Relaxed structures: Fm-3m MgO(100) on Pnma LaYO3(100)

6 cells of MgO(100) on 1 of LaYO3(100), with [011] along [001]; the film is strained by −0.9% and −4.4% in the plane and +1.7% along its normal. The learned potential PET-MAD placed the film on the substrate, for up to three pairs of terminations. DFT then relaxed up to 6 Å on each side of the interface, with the rest of the substrate held and the rest of the film rigid, and the same atoms of each slab alone.

The strained slab of Fm-3m MgO(100) alone (54 Mg and 54 O atoms), relaxed in r2SCAN+rVV10:
108
Lattice="5.8676 0 0 0 8.4871 0 0 0 30.24" pbc="T T F"
O 0.427 0.708 6.566
O 3.361 0.708 6.566
Mg 1.894 2.122 6.604
Mg 4.828 2.122 6.604
O 0.427 3.537 6.566
O 3.361 3.537 6.566
Mg 1.894 4.951 6.604
Mg 4.828 4.951 6.604
O 0.427 6.366 6.566
O 3.361 6.366 6.566
Mg 1.894 7.78 6.604
Mg 4.828 7.78 6.604
Mg 0.427 0.708 8.72
Mg 3.361 0.708 8.72
O 1.894 2.122 8.726
O 4.828 2.122 8.726
Mg 0.427 3.537 8.72
Mg 3.361 3.537 8.72
O 1.894 4.951 8.726
O 4.828 4.951 8.726
Mg 0.427 6.366 8.72
Mg 3.361 6.366 8.72
O 1.894 7.78 8.726
O 4.828 7.78 8.726
O 0.427 0.708 10.858
O 3.361 0.708 10.858
Mg 1.894 2.122 10.858
Mg 4.828 2.122 10.858
O 0.427 3.537 10.858
O 3.361 3.537 10.858
Mg 1.894 4.951 10.858
Mg 4.828 4.951 10.858
O 0.427 6.366 10.858
O 3.361 6.366 10.858
Mg 1.894 7.78 10.858
Mg 4.828 7.78 10.858
Mg 0.427 0.708 12.993
Mg 3.361 0.708 12.993
O 1.894 2.122 12.993
O 4.828 2.122 12.993
Mg 0.427 3.537 12.993
Mg 3.361 3.537 12.993
O 1.894 4.951 12.993
O 4.828 4.951 12.993
Mg 0.427 6.366 12.993
Mg 3.361 6.366 12.993
O 1.894 7.78 12.993
O 4.828 7.78 12.993
O 0.427 0.708 15.12
O 3.361 0.708 15.12
Mg 1.894 2.122 15.12
Mg 4.828 2.122 15.12
O 0.427 3.537 15.12
O 3.361 3.537 15.12
Mg 1.894 4.951 15.12
Mg 4.828 4.951 15.12
O 0.427 6.366 15.12
O 3.361 6.366 15.12
Mg 1.894 7.78 15.12
Mg 4.828 7.78 15.12
Mg 0.427 0.708 17.248
Mg 3.361 0.708 17.248
O 1.894 2.122 17.248
O 4.828 2.122 17.248
Mg 0.427 3.537 17.248
Mg 3.361 3.537 17.248
O 1.894 4.951 17.248
O 4.828 4.951 17.248
Mg 0.427 6.366 17.248
Mg 3.361 6.366 17.248
O 1.894 7.78 17.248
O 4.828 7.78 17.248
O 0.426 0.708 19.359
O 3.36 0.708 19.359
Mg 1.893 2.122 19.379
Mg 4.826 2.122 19.379
O 0.426 3.537 19.359
O 3.36 3.537 19.359
Mg 1.893 4.951 19.379
Mg 4.826 4.951 19.379
O 0.426 6.366 19.359
O 3.36 6.366 19.359
Mg 1.893 7.78 19.379
Mg 4.826 7.78 19.379
Mg 0.424 0.708 21.501
Mg 3.358 0.708 21.501
O 1.891 2.122 21.483
O 4.825 2.122 21.483
Mg 0.424 3.537 21.501
Mg 3.358 3.537 21.501
O 1.891 4.951 21.483
O 4.825 4.951 21.483
Mg 0.424 6.366 21.501
Mg 3.358 6.366 21.501
O 1.891 7.78 21.483
O 4.825 7.78 21.483
O 0.425 0.708 23.632
O 3.359 0.708 23.632
Mg 1.891 2.122 23.622
Mg 4.825 2.122 23.622
O 0.425 3.537 23.632
O 3.359 3.537 23.632
Mg 1.891 4.951 23.622
Mg 4.825 4.951 23.622
O 0.425 6.366 23.632
O 3.359 6.366 23.632
Mg 1.891 7.78 23.622
Mg 4.825 7.78 23.622
